Relaxed structures from a DFT study of a free-standing 0.64 nm diameter [001] nanowire of Ni2Si (Pnma); 21 atoms per repeat

They can include metastable forms, forms that only their symmetry keeps from distorting, and reference structures, such as a clean host or a free molecule. Many lattices were held, and may come from another functional.

A wire (14 Ni and 7 Si atoms), relaxed in PBEsol:
21
Lattice="7.0085 0 0 0 16.8 0 0 -8.4 14.5492" pbc="T F F"
Ni 5.019 4.2 4.756
Ni 0.461 4.2 4.973
Si 2.755 4.2 5.201
Si 6.298 2.45 5.773
Si 6.298 5.95 5.773
Ni 4.036 2.415 6.153
Ni 4.036 5.985 6.153
Ni 1.533 2.469 6.339
Ni 1.533 5.931 6.339
Ni 5.393 4.2 7.045
Si 0.69 4.2 7.476
Ni 3.036 4.2 7.48
Ni 6.513 2.339 8.104
Ni 6.513 6.061 8.103
Si 4.206 2.371 8.408
Si 4.206 6.029 8.408
Ni 1.93 2.421 8.706
Ni 1.93 5.979 8.706
Ni 5.044 4.2 9.413
Ni 0.46 4.2 9.632
Si 2.762 4.2 9.827

A wire (14 Ni and 7 Si atoms), relaxed in r2SCAN:
21
Lattice="7.0085 0 0 0 16.8 0 0 -8.4 14.5492" pbc="T F F"
Ni 5.014 4.201 4.751
Ni 0.465 4.2 4.972
Si 2.76 4.2 5.207
Si 6.305 2.447 5.768
Si 6.305 5.953 5.768
Ni 4.044 2.408 6.164
Ni 4.044 5.992 6.164
Ni 1.535 2.468 6.336
Ni 1.535 5.931 6.336
Ni 5.396 4.2 7.036
Si 0.683 4.2 7.467
Ni 3.032 4.2 7.485
Ni 6.502 2.333 8.094
Ni 6.502 6.067 8.094
Si 4.199 2.372 8.421
Si 4.199 6.029 8.421
Ni 1.931 2.415 8.709
Ni 1.931 5.984 8.709
Ni 5.04 4.2 9.414
Ni 0.465 4.2 9.623
Si 2.765 4.2 9.828
